Relaxed crystal structures

BaSrCu4V4O16 (I-42d), relaxed in r2SCAN+U:
{"group": "I-42d", "cell": {"a": 12.754, "c": 8.065}, "sites": [["Ba", "4a", 0, 0, 0], ["Sr", "4b", 0, 0, 0.5], ["Cu", "16e", 0.1605, 0.1744, 0.7559], ["V", "8d", 0.0559, 0.25, 0.125], ["V", "8d", 0.5932, 0.25, 0.125], ["O", "16e", 0.0159, 0.6571, 0.542], ["O", "16e", 0.0203, 0.6611, 0.0198], ["O", "16e", 0.1318, 0.1797, 0.9899], ["O", "16e", 0.1719, 0.6819, 0.7683]]}

NdCu3Fe4O12 (Im-3), relaxed in r2SCAN:
{"group": "Im-3", "cell": {"a": 7.319}, "sites": [["Nd", "2a", 0, 0, 0], ["Cu", "6b", 0, 0.5, 0.5], ["Fe", "8c", 0.25, 0.25, 0.25], ["O", "24g", 0, 0.1772, 0.3038]]}

K4CuTeO6 (P-1), relaxed in r2SCAN+U:
{"group": "P-1", "cell": {"a": 6.016, "b": 6.553, "c": 11.176, "alpha": 66.85, "beta": 67.99, "gamma": 67.38}, "sites": [["K", "2i", -0.1948, 0.5374, 0.4229], ["K", "2i", 0.0302, 0.2994, -0.0893], ["K", "2i", 0.5435, 0.7751, 0.9279], ["K", "2i", 0.398, 0.6642, 0.2801], ["Cu", "2i", 0.2934, 1.0476, 0.4198], ["Te", "2i", 0.1451, -0.1177, 0.7236], ["O", "2i", 0.11, 0.9805, 0.141], ["O", "2i", 0.2702, 0.6088, 0.8577], ["O", "2i", -0.0357, 0.8529, 0.4249], ["O", "2i", 0.5985, 0.2303, 0.4259], ["O", "2i", 0.0894, 0.2566, 0.2814], ["O", "2i", 0.3806, 0.0339, 0.7191]]}

CuZn2(AsO4)2 (P-1), relaxed in r2SCAN+U:
{"group": "P-1", "cell": {"a": 5.076, "b": 5.303, "c": 6.686, "alpha": 69.81, "beta": 86.85, "gamma": 67.85}, "sites": [["Cu", "1a", 0, 0, 0], ["Zn", "2i", 0.2712, 0.2364, 0.3132], ["As", "2i", 0.3637, 0.361, 0.7753], ["O", "2i", 0.1315, 0.6994, 0.6532], ["O", "2i", 0.2334, 0.2078, 0.0068], ["O", "2i", 0.3168, 0.6279, 0.1672], ["O", "2i", 0.4088, 0.1548, 0.6215]]}

Tl6TeO6 (R-3), relaxed in r2SCAN+U:
{"group": "R-3", "cell": {"a": 9.647, "c": 9.429}, "sites": [["Te", "3a", 0, 0, 0], ["Tl", "18f", 0.1477, 0.4303, -0.004], ["O", "18f", 0.1656, 0.1656, 0.119]]}
